Relaxed structures from a DFT study of Si on Ga's site next to a vacancy of P in GaP (F-43m)

They can include metastable forms and reference structures, such as a clean host or a free molecule. Learned potentials proposed many of the starting structures, and made any amorphous part.

A periodic cell (Ga127P127Si), relaxed in DD-r2SCAN (10.7% exact exchange):
255
Lattice="-10.8878 10.8878 10.8878 10.8878 -10.8878 10.8878 10.8878 10.8878 -10.8878" pbc="T T T"
Ga 10.886 10.881 -10.881
P 12.252 9.517 -9.517
Ga 10.878 8.165 -8.165
P 12.284 6.796 -6.795
P 9.522 9.52 -6.795
Ga 10.683 5.615 -5.615
Ga 8.136 8.172 -5.448
Ga 10.888 10.883 -5.435
Ga 8.159 13.609 -5.449
P 6.771 4.077 -4.077
P 6.792 9.527 -4.075
P 12.252 9.517 -4.084
P 9.521 12.245 -4.084
P 4.081 12.251 -4.082
P 6.803 14.97 -4.085
P 9.495 6.8 -4.044
Ga 13.64 5.086 -3.144
Si 10.91 2.866 -2.866
Ga 5.416 2.712 -2.712
Ga 16.371 2.695 -2.695
Ga 8.148 5.387 -2.698
Ga 2.71 5.455 -2.709
Ga 10.935 8.123 -2.712
Ga 5.437 8.158 -2.711
Ga 2.722 10.892 -2.716
Ga 8.174 10.875 -2.717
Ga 5.449 13.605 -2.72
Ga 2.722 16.323 -2.721
P 12.311 6.599 -1.567
P 1.359 1.355 -1.355
P 12.127 1.437 -1.437
P 9.516 3.976 -1.384
P 4.068 4.087 -1.352
P 14.958 4.062 -1.42
P 6.805 6.789 -1.357
P 9.543 9.495 -1.375
P 6.807 12.24 -1.355
P 1.361 12.252 -1.352
P 4.086 14.966 -1.357
P 1.359 17.682 -1.358
P 6.768 1.349 -1.349
P 17.73 1.346 -1.346
P 1.364 6.831 -1.334
P 4.082 9.532 -1.348
Ga 13.577 2.726 -0.061
Ga 10.906 5.403 -0.089
Ga 13.594 8.045 -0.118
Ga 5.421 -0.01 0.01
Ga 10.864 0.023 -0.023
Ga 16.33 0.005 -0.005
Ga 2.712 2.723 0.009
Ga 8.13 2.697 0.016
Ga 5.429 5.448 0.012
Ga 16.31 5.429 -0.041
Ga 0.001 5.458 0.013
Ga 2.714 8.208 0.045
Ga 8.17 8.155 -0.002
Ga 0.004 10.897 0.023
Ga 5.437 10.892 0.019
Ga 10.892 10.865 -0.009
Ga 2.726 13.61 0.009
Ga 0 16.323 0.005
Ga 2.72 19.043 0.001
P 12.241 -1.34 1.341
P 14.946 1.371 1.325
P 12.243 4.077 1.337
P 17.686 4.086 1.343
P 9.545 6.768 1.311
P 14.964 6.785 1.333
P 12.261 9.456 1.291
P 6.803 -1.359 1.36
P 17.687 -1.361 1.361
P -1.353 1.357 1.373
P 4.071 1.361 1.37
P 9.512 1.358 1.368
P 1.358 4.088 1.372
P 6.787 4.083 1.369
P -1.354 6.825 1.378
P 4.076 6.819 1.375
P 6.808 9.523 1.36
P 1.373 9.597 1.432
P 9.533 12.235 1.353
P -1.345 12.263 1.393
P 4.081 12.263 1.388
P 1.364 14.972 1.371
P -1.366 17.684 1.368
Ga 5.457 -2.722 2.723
Ga 10.893 -2.709 2.71
Ga 16.318 -2.717 2.717
Ga 2.72 -0.001 2.733
Ga 8.162 -0.002 2.729
Ga 13.604 0.011 2.706
Ga 19.048 -0.001 2.723
Ga 0.002 2.723 2.733
Ga 5.433 2.722 2.732
Ga 10.884 2.727 2.71
Ga 16.318 2.724 2.697
Ga 8.169 5.445 2.705
Ga 13.604 5.433 2.702
Ga 2.716 5.453 2.734
Ga 10.889 8.141 2.687
Ga 0.001 8.201 2.748
Ga 5.435 8.186 2.732
Ga -2.718 10.89 2.733
Ga 8.167 10.885 2.723
Ga 5.454 13.621 2.735
Ga 2.758 16.309 2.719
Ga 2.706 11.006 2.843
Ga 0.048 13.6 2.766
P 6.86 -4.059 4.06
P 12.248 -4.076 4.077
P 17.672 -4.086 4.086
P 4.089 -1.362 4.081
P 14.962 -1.353 4.076
P 9.541 -1.35 4.082
P 1.359 1.358 4.094
P 6.801 1.362 4.087
P 12.251 1.371 4.075
P 17.681 1.363 4.072
P -1.367 4.086 4.081
P 4.076 4.087 4.092
P 9.523 4.085 4.077
P 14.971 4.085 4.073
P 1.358 6.819 4.093
P 6.806 6.811 4.074
P 12.246 6.795 4.069
P 9.533 9.51 4.063
P -1.343 9.577 4.12
P 4.076 9.555 4.103
P -4.083 12.245 4.099
P 6.812 12.252 4.087
P -1.393 14.933 4.088
P 4.123 14.999 4.095
P 1.423 12.455 4.289
Ga 5.503 -5.403 5.404
Ga 10.891 -5.441 5.442
Ga 16.306 -5.447 5.447
Ga 8.192 -2.709 5.446
Ga 13.603 -2.714 5.442
Ga 10.896 0.013 5.442
Ga 16.324 0.004 5.438
Ga 8.166 2.725 5.443
Ga 13.611 2.727 5.439
Ga -0.005 5.449 5.444
Ga 10.883 5.444 5.439
Ga 5.446 5.452 5.442
Ga -2.719 8.183 5.444
Ga 8.159 8.174 5.44
Ga 13.604 8.155 5.435
Ga 10.888 10.875 5.43
Ga 2.758 -2.718 5.467
Ga 5.45 -0.003 5.45
Ga 2.722 2.722 5.453
Ga 2.716 8.186 5.455
Ga 5.423 10.929 5.459
Ga 0.018 10.977 5.485
Ga -2.74 13.586 5.501
Ga 2.752 14.033 5.802
P 6.812 -6.803 6.803
P 12.249 -6.805 6.806
P 4.123 -4.095 6.777
P 9.539 -4.08 6.811
P 14.958 -4.078 6.809
P 6.818 -1.361 6.806
P 12.249 -1.353 6.808
P 4.086 1.358 6.81
P 9.528 1.366 6.806
P 1.357 4.085 6.805
P 6.803 4.086 6.806
P 12.245 4.083 6.803
P -1.365 6.811 6.803
P 4.083 6.815 6.803
P 9.52 6.807 6.802
P 14.964 6.796 6.801
P -4.101 9.52 6.805
P 6.798 9.545 6.803
P 12.246 9.516 6.8
P 1.355 9.552 6.811
P 4.07 12.308 6.826
P -1.372 12.272 6.912
Ga 10.888 -8.168 8.169
Ga 8.173 -5.448 8.163
Ga 5.454 -2.734 8.155
Ga 10.891 -2.714 8.176
Ga 2.726 -0.009 8.166
Ga 8.173 0.002 8.171
Ga 0 2.719 8.164
Ga 5.449 2.72 8.171
Ga 10.888 2.724 8.169
Ga -2.722 5.445 8.163
Ga 2.723 5.449 8.161
Ga 8.159 5.45 8.167
Ga -5.455 8.156 8.166
Ga -0.004 8.178 8.161
Ga 5.43 8.191 8.164
Ga 10.89 8.156 8.165
Ga -2.758 10.872 8.191
Ga 2.689 10.949 8.162
Ga 8.181 10.879 8.165
P 9.537 -6.8 9.534
P 6.812 -4.087 9.524
P 4.081 -1.388 9.513
P 9.533 -1.353 9.541
P 1.361 1.352 9.523
P 6.807 1.356 9.536
P -1.359 4.082 9.522
P 4.081 4.082 9.525
P 9.521 4.084 9.531
P -4.087 6.801 9.526
P 1.363 6.813 9.517
P 6.793 6.816 9.525
P -6.817 9.518 9.527
P -1.376 9.52 9.53
P 9.534 9.515 9.531
P 4.058 9.563 9.517
Ga 8.181 -8.165 10.897
Ga 8.167 -2.723 10.891
Ga 5.437 -0.018 10.884
Ga -2.715 2.717 10.886
Ga 2.722 2.716 10.884
Ga 8.174 2.718 10.901
Ga -5.438 5.438 10.891
Ga 0.008 5.446 10.875
Ga 5.436 5.45 10.884
Ga -2.726 8.159 10.89
Ga 2.716 8.182 10.878
Ga 8.16 8.165 10.889
P 4.082 1.348 12.244
P -4.07 4.083 12.249
P 1.361 4.08 12.241
P 6.792 4.075 12.249
P -6.798 6.807 12.25
P -1.346 6.806 12.238
P 4.074 6.812 12.241
P 6.808 -1.36 12.253
Ga 8.159 -5.44 13.602
Ga 5.435 -2.732 13.59
Ga 2.714 -0.045 13.568
Ga 0.003 2.712 13.602
Ga 5.437 2.711 13.618
Ga -2.695 5.442 13.597
Ga 2.715 5.446 13.602
Ga 8.136 5.448 13.604
P 1.364 1.334 14.945
P 6.806 -4.074 14.965
P 4.076 -1.375 14.957
P -1.349 4.077 14.968
P 4.07 4.079 14.966
Ga 5.446 -5.442 16.324
Ga 5.429 -0.011 16.328
Ga -2.715 2.725 16.336
Ga 2.71 2.709 16.321
P -1.351 1.354 17.688
P 4.068 1.353 17.689
Ga 2.712 -0.009 19.053

A periodic cell (Ga127P127Si, charge +2), relaxed in r2SCAN:
255
Lattice="-10.9039 10.9039 10.9039 10.9039 -10.9039 10.9039 10.9039 10.9039 -10.9039" pbc="T T T"
Ga 10.695 7.998 -7.998
P 12.291 6.816 -6.816
P 9.523 9.574 -6.802
Ga 10.885 5.436 -5.436
Ga 8.151 8.164 -5.431
P 6.808 4.086 -4.086
P 12.271 4.09 -4.09
P 9.537 6.816 -4.085
P 6.808 9.547 -4.086
Ga 5.442 2.724 -2.724
Ga 10.899 2.725 -2.725
Ga 16.348 2.732 -2.731
Ga 8.168 5.446 -2.72
Ga 13.627 5.453 -2.72
Ga 5.444 8.173 -2.723
Ga 10.896 8.172 -2.708
Ga 8.177 10.902 -2.721
Ga 5.457 13.624 -2.735
P 6.816 1.366 -1.365
P 12.266 1.365 -1.365
P 17.711 1.365 -1.365
P 4.068 4.073 -1.362
P 9.54 4.09 -1.363
P 14.992 4.089 -1.363
P 6.805 6.809 -1.362
P 12.266 6.813 -1.358
P 4.088 9.542 -1.364
P 9.535 9.54 -1.357
P 6.813 12.267 -1.363
P 4.087 14.989 -1.366
Ga 5.489 -0.007 0.007
Ga 10.906 0 0
Ga 16.343 0.005 -0.005
Ga 2.683 2.724 -0.009
Ga 8.182 2.726 0.002
Ga 13.626 2.728 -0.001
Ga 5.436 5.447 0.001
Ga 10.901 5.45 0.004
Ga 2.724 8.181 -0.001
Ga 8.17 8.173 0.003
Ga -0.001 10.901 0
Ga 5.453 10.9 -0.002
Ga 2.731 13.612 -0.007
Ga 0.007 16.318 0.007
Si 0.148 -0.149 0.149
P 4.101 1.38 1.33
P 6.838 -1.363 1.363
P 12.265 -1.364 1.364
P 17.708 -1.36 1.36
P 9.546 1.368 1.364
P 14.988 1.365 1.362
P 1.36 4.1 1.36
P 6.817 4.095 1.357
P 12.266 4.09 1.364
P 4.087 6.818 1.363
P 9.539 6.815 1.362
P 1.363 9.542 1.364
P 6.813 9.54 1.363
P 4.09 12.262 1.363
P 1.362 14.969 1.363
Ga 5.486 -2.717 2.718
Ga 10.907 -2.729 2.729
Ga 16.343 -2.726 2.726
Ga 8.195 0.008 2.732
Ga 13.626 0.001 2.725
Ga 19.083 0.009 2.683
Ga -0.01 2.724 2.683
Ga 10.906 2.733 2.731
Ga 16.356 2.726 2.718
Ga 5.472 2.752 2.741
Ga 2.725 5.464 2.726
Ga 8.18 5.459 2.731
Ga 13.631 5.451 2.723
Ga -0.002 8.181 2.725
Ga 5.452 8.181 2.728
Ga 10.902 8.179 2.723
Ga 2.728 10.9 2.729
Ga 8.175 10.905 2.723
Ga -0.008 13.612 2.732
Ga 5.45 13.624 2.724
Ga 2.717 16.321 2.718
Ga 2.905 0.208 2.906
P 6.815 -4.089 4.089
P 12.265 -4.096 4.096
P 17.71 -4.089 4.089
P 4.087 -1.388 4.088
P 9.545 -1.363 4.091
P 14.989 -1.363 4.088
P 1.329 1.38 4.102
P 6.818 1.366 4.088
P 12.265 1.365 4.089
P 17.734 1.362 4.069
P -1.363 4.073 4.069
P 4.088 4.098 4.089
P 9.541 4.098 4.095
P 14.995 4.087 4.084
P 1.362 6.818 4.088
P 6.816 6.82 4.092
P 12.266 6.816 4.086
P -1.365 9.542 4.089
P 4.095 9.542 4.096
P 9.538 9.542 4.085
P 1.362 12.262 4.091
P 6.814 12.267 4.089
P -1.367 14.989 4.088
P 4.088 14.992 4.089
Ga 16.361 -0.001 5.437
Ga -2.725 2.724 5.443
Ga 13.634 2.724 5.445
Ga 0 5.447 5.437
Ga -2.724 8.173 5.445
Ga 5.45 -5.451 5.451
Ga 10.901 -5.461 5.461
Ga 16.345 -5.458 5.458
Ga 2.717 -2.717 5.487
Ga 8.183 -2.724 5.451
Ga 13.626 -2.728 5.453
Ga 0.007 -0.007 5.49
Ga 5.467 0.018 5.468
Ga 10.907 0.002 5.454
Ga 8.183 2.735 5.458
Ga 2.74 2.752 5.473
Ga 5.457 5.462 5.458
Ga 10.904 5.467 5.458
Ga 2.727 8.181 5.453
Ga 8.177 8.187 5.453
Ga -0.002 10.9 5.454
Ga 5.46 10.906 5.461
Ga -2.736 13.624 5.458
Ga 2.723 13.624 5.451
P 6.811 -6.812 6.812
P 12.261 -6.833 6.834
P 4.088 -4.089 6.816
P 9.54 -4.088 6.815
P 14.987 -4.092 6.817
P 1.362 -1.363 6.838
P 6.813 -1.367 6.814
P 12.267 -1.363 6.814
P -1.366 1.366 6.817
P 4.087 1.366 6.819
P 9.54 1.363 6.814
P 14.998 1.362 6.806
P -4.086 4.086 6.808
P 1.357 4.095 6.818
P 6.817 4.096 6.818
P 12.26 4.086 6.809
P -1.363 6.809 6.806
P 4.091 6.82 6.817
P 9.541 6.835 6.831
P -4.086 9.547 6.809
P 1.362 9.54 6.814
P 6.833 9.546 6.834
P -1.364 12.267 6.814
P 4.088 12.267 6.815
Ga 10.878 -8.192 8.192
Ga 13.621 -5.453 8.178
Ga 8.172 -5.445 8.172
Ga 5.45 -2.724 8.184
Ga 10.902 -2.723 8.176
Ga 2.731 0.008 8.196
Ga 8.178 0.004 8.179
Ga 13.634 -0.003 8.171
Ga 0.001 2.726 8.183
Ga 5.457 2.735 8.184
Ga 10.905 2.721 8.178
Ga -2.721 5.446 8.169
Ga 13.644 5.431 8.152
Ga 2.73 5.459 8.18
Ga 8.179 5.461 8.18
Ga -5.432 8.164 8.152
Ga 0.002 8.173 8.171
Ga 5.452 8.187 8.178
Ga 10.894 8.221 8.18
Ga -2.722 10.902 8.178
Ga 2.722 10.905 8.176
Ga 8.191 10.929 8.192
P 9.538 -6.807 9.539
P 6.814 -4.088 9.541
P 12.265 -4.085 9.539
P 4.09 -1.363 9.546
P 9.538 -1.362 9.539
P 1.363 1.368 9.546
P 6.813 1.363 9.541
P 12.267 1.358 9.536
P -1.364 4.09 9.541
P 4.094 4.098 9.542
P 9.538 4.087 9.538
P -4.085 6.816 9.538
P 1.362 6.815 9.539
P 6.83 6.835 9.542
P 12.233 6.802 9.524
P -1.358 9.54 9.536
P 4.085 9.542 9.539
P -6.803 9.574 9.524
P 12.185 -9.612 9.612
P 9.611 9.622 9.612
Ga -7.999 7.998 10.696
Ga 8.191 -8.192 10.879
Ga 5.46 -5.461 10.902
Ga 10.898 -5.439 10.899
Ga 2.728 -2.729 10.908
Ga 8.175 -2.722 10.903
Ga -0.001 0 10.907
Ga 5.453 0.002 10.908
Ga -2.726 2.725 10.9
Ga 2.73 2.733 10.907
Ga 8.177 2.721 10.905
Ga -5.437 5.436 10.886
Ga 0.004 5.45 10.902
Ga 5.457 5.467 10.905
Ga -2.708 8.172 10.896
Ga 2.723 8.179 10.903
Ga 8.179 8.221 10.895
P 9.611 -9.612 12.185
P 9.523 6.802 12.234
P 6.833 -6.833 12.262
P 4.095 -4.096 12.266
P 9.538 -4.085 12.266
P 1.363 -1.364 12.266
P 6.813 -1.363 12.268
P -1.366 1.365 12.266
P 4.088 1.365 12.266
P 9.535 1.358 12.268
P -4.091 4.09 12.271
P 1.363 4.09 12.267
P 6.808 4.086 12.261
P -6.817 6.816 12.292
P -1.359 6.813 12.267
P 4.085 6.816 12.267
Ga 8.177 -5.453 13.621
Ga 5.452 -2.728 13.627
Ga 2.724 0.001 13.627
Ga 8.17 -0.003 13.635
Ga -0.002 2.728 13.627
Ga 5.444 2.724 13.635
Ga 8.151 5.431 13.644
Ga -2.721 5.453 13.628
Ga 2.723 5.451 13.632
P 6.816 -4.092 14.988
P 4.087 -1.363 14.99
P 1.361 1.365 14.989
P 6.805 1.362 14.999
P -1.364 4.089 14.992
P 4.083 4.087 14.996
Ga 5.457 -5.458 16.346
Ga 2.725 -2.726 16.344
Ga -0.006 0.005 16.344
Ga -2.732 2.732 16.349
Ga 5.436 -0.001 16.361
Ga 2.717 2.726 16.357
P 4.088 -4.089 17.71
P 1.36 -1.36 17.708
P -1.366 1.365 17.712
P 4.068 1.362 17.735
Ga 2.683 0.009 19.084

A periodic cell (Ga127P127Si), relaxed in r2SCAN:
255
Lattice="-10.9039 10.9039 10.9039 10.9039 -10.9039 10.9039 10.9039 10.9039 -10.9039" pbc="T T T"
Ga 10.902 10.896 -10.896
P 12.27 9.53 -9.53
Ga 10.894 8.175 -8.175
P 12.301 6.804 -6.803
P 9.536 9.534 -6.805
Ga 10.708 5.612 -5.612
Ga 8.149 8.183 -5.457
Ga 8.171 13.629 -5.457
Ga 10.904 10.899 -5.443
P 6.782 4.083 -4.083
P 9.51 6.81 -4.051
P 6.803 9.541 -4.081
P 12.27 9.53 -4.09
P 4.087 12.269 -4.088
P 9.535 12.263 -4.09
P 6.813 14.992 -4.091
Ga 13.656 5.095 -3.148
Si 10.927 2.873 -2.873
Ga 5.424 2.716 -2.716
Ga 16.395 2.7 -2.699
Ga 8.16 5.397 -2.703
Ga 2.714 5.462 -2.713
Ga 10.951 8.135 -2.716
Ga 5.445 8.17 -2.715
Ga 2.726 10.907 -2.72
Ga 8.186 10.891 -2.721
Ga 5.457 13.625 -2.724
Ga 2.726 16.347 -2.725
P 12.329 6.611 -1.567
P 1.361 1.357 -1.356
P 6.779 1.351 -1.351
P 12.146 1.442 -1.442
P 9.531 3.983 -1.387
P 4.074 4.093 -1.354
P 14.98 4.069 -1.422
P 6.815 6.799 -1.358
P 4.088 9.546 -1.35
P 9.556 9.51 -1.376
P 1.363 12.27 -1.354
P 6.817 12.258 -1.357
P 4.092 14.988 -1.359
P 1.362 17.708 -1.36
P 17.755 1.348 -1.348
P 1.366 6.841 -1.336
Ga 13.598 2.731 -0.06
Ga 10.922 5.412 -0.088
Ga 13.614 8.058 -0.116
Ga 5.429 -0.01 0.01
Ga 10.881 0.024 -0.024
Ga 16.354 0.006 -0.005
Ga 2.716 2.727 0.009
Ga 8.143 2.702 0.015
Ga 16.335 5.438 -0.041
Ga 0.001 5.465 0.013
Ga 5.437 5.455 0.012
Ga 2.718 8.219 0.045
Ga 8.182 8.167 -0.002
Ga 0.004 10.913 0.023
Ga 5.445 10.908 0.018
Ga 10.908 10.881 -0.009
Ga 2.73 13.63 0.009
Ga 0 16.347 0.005
Ga 2.724 19.071 0.002
P 12.259 -1.342 1.342
P 14.968 1.373 1.327
P 12.261 4.084 1.339
P 17.712 4.091 1.345
P 9.559 6.778 1.313
P 14.986 6.795 1.335
P 12.278 9.471 1.294
P 6.814 -1.361 1.361
P 17.713 -1.363 1.363
P -1.355 1.359 1.375
P 4.077 1.363 1.372
P 9.526 1.361 1.37
P 1.36 4.094 1.374
P 6.797 4.089 1.371
P -1.357 6.835 1.38
P 4.082 6.829 1.377
P 6.818 9.537 1.362
P 1.375 9.61 1.434
P -1.347 12.28 1.394
P 4.087 12.281 1.39
P 9.547 12.253 1.355
P 1.366 14.994 1.374
P -1.368 17.71 1.37
Ga 5.465 -2.726 2.726
Ga 10.909 -2.713 2.713
Ga 16.342 -2.72 2.721
Ga 2.724 -0.001 2.737
Ga 8.174 -0.002 2.733
Ga 13.624 0.01 2.71
Ga 19.076 -0.001 2.727
Ga 0.002 2.727 2.737
Ga 5.441 2.726 2.736
Ga 10.9 2.732 2.714
Ga 16.341 2.728 2.701
Ga 13.624 5.441 2.706
Ga 2.72 5.461 2.737
Ga 8.181 5.452 2.71
Ga 5.443 8.198 2.736
Ga 10.905 8.153 2.691
Ga -2.722 10.906 2.737
Ga 8.179 10.901 2.727
Ga 5.462 13.641 2.739
Ga 2.762 16.333 2.723
Ga 0.001 8.213 2.751
Ga 2.71 11.02 2.846
Ga 0.047 13.62 2.769
P 6.869 -4.066 4.066
P 12.266 -4.082 4.083
P 17.698 -4.092 4.092
P 4.096 -1.363 4.087
P 9.555 -1.352 4.087
P 14.983 -1.355 4.082
P 1.362 1.36 4.1
P 6.811 1.364 4.093
P 12.269 1.373 4.081
P 17.707 1.365 4.078
P -1.369 4.092 4.087
P 4.082 4.093 4.098
P 9.537 4.091 4.083
P 14.993 4.091 4.079
P 1.36 6.829 4.099
P 6.816 6.821 4.08
P 12.264 6.805 4.075
P 9.547 9.524 4.069
P -1.345 9.591 4.126
P 4.083 9.569 4.109
P -4.089 12.262 4.105
P 6.822 12.27 4.093
P -1.394 14.955 4.094
P 4.128 15.021 4.101
P 1.425 12.471 4.293
Ga 5.51 -5.412 5.412
Ga 10.907 -5.449 5.45
Ga 13.623 -2.718 5.45
Ga 16.348 0.004 5.446
Ga 13.631 2.731 5.447
Ga 10.899 5.452 5.447
Ga 8.171 8.186 5.448
Ga 13.624 8.167 5.443
Ga 10.904 10.891 5.439
Ga 16.331 -5.455 5.455
Ga 2.762 -2.723 5.475
Ga 8.204 -2.713 5.454
Ga 5.458 -0.003 5.458
Ga 10.911 0.013 5.45
Ga 2.726 2.725 5.461
Ga 8.177 2.729 5.451
Ga -0.005 5.457 5.452
Ga 5.454 5.459 5.45
Ga -2.723 8.194 5.452
Ga 2.72 8.198 5.463
Ga 5.431 10.945 5.466
Ga 0.018 10.992 5.492
Ga -2.743 13.607 5.507
Ga 2.752 14.052 5.81
P 6.822 -6.813 6.813
P 12.267 -6.816 6.816
P 4.127 -4.101 6.787
P 9.553 -4.086 6.821
P 14.98 -4.084 6.819
P 6.828 -1.363 6.815
P 12.266 -1.355 6.818
P 4.092 1.36 6.82
P 9.542 1.368 6.816
P 1.36 4.091 6.815
P 6.813 4.092 6.816
P 12.263 4.089 6.813
P -1.367 6.821 6.813
P 4.089 6.825 6.813
P 9.534 6.817 6.813
P 14.986 6.806 6.811
P -4.107 9.533 6.815
P 12.264 9.531 6.81
P 1.357 9.565 6.821
P 6.808 9.559 6.813
P 4.076 12.326 6.835
P -1.373 12.291 6.921
Ga 10.904 -8.181 8.181
Ga 8.185 -5.456 8.174
Ga 5.462 -2.738 8.167
Ga 10.907 -2.718 8.188
Ga 2.73 -0.009 8.178
Ga 8.184 0.002 8.182
Ga 0 2.723 8.176
Ga 5.457 2.724 8.183
Ga 10.904 2.728 8.181
Ga -2.726 5.453 8.175
Ga 2.728 5.457 8.173
Ga 8.171 5.458 8.179
Ga -5.463 8.168 8.178
Ga -0.004 8.19 8.173
Ga 5.437 8.203 8.176
Ga 10.906 8.168 8.178
Ga -2.761 10.889 8.202
Ga 8.193 10.895 8.178
Ga 2.694 10.965 8.173
P 9.551 -6.81 9.548
P 6.822 -4.093 9.538
P 4.087 -1.389 9.527
P 1.363 1.354 9.538
P 6.817 1.358 9.55
P -1.361 4.088 9.536
P 4.087 4.088 9.539
P 9.535 4.09 9.545
P -4.093 6.811 9.54
P 1.365 6.823 9.531
P 6.803 6.826 9.539
P -6.827 9.532 9.542
P -1.377 9.535 9.543
P 9.548 9.529 9.545
P 4.064 9.577 9.531
P 9.547 -1.355 9.555
Ga 8.193 -8.177 10.913
Ga 8.179 -2.727 10.907
Ga 5.445 -0.018 10.9
Ga -2.719 2.722 10.902
Ga 2.726 2.72 10.9
Ga 8.186 2.722 10.917
Ga -5.446 5.446 10.907
Ga 0.008 5.454 10.891
Ga 5.444 5.458 10.901
Ga -2.73 8.171 10.906
Ga 2.72 8.194 10.894
Ga 8.172 8.178 10.905
P 6.818 -1.362 12.27
P 4.088 1.35 12.262
P -4.076 4.089 12.267
P 1.363 4.086 12.259
P 6.803 4.081 12.267
P -6.808 6.817 12.268
P -1.348 6.817 12.256
P 4.08 6.822 12.259
Ga 8.171 -5.448 13.622
Ga 5.443 -2.736 13.61
Ga 2.718 -0.044 13.589
Ga 0.003 2.716 13.622
Ga 5.445 2.716 13.638
Ga -2.7 5.45 13.617
Ga 2.719 5.455 13.622
Ga 8.149 5.457 13.625
P 6.816 -4.08 14.987
P 4.082 -1.377 14.979
P 1.366 1.336 14.967
P -1.351 4.083 14.99
P 4.076 4.085 14.988
Ga 5.454 -5.45 16.349
Ga 2.714 2.713 16.346
Ga 5.437 -0.011 16.353
Ga -2.719 2.73 16.36
P -1.353 1.356 17.714
P 4.074 1.355 17.715
Ga 2.716 -0.009 19.081
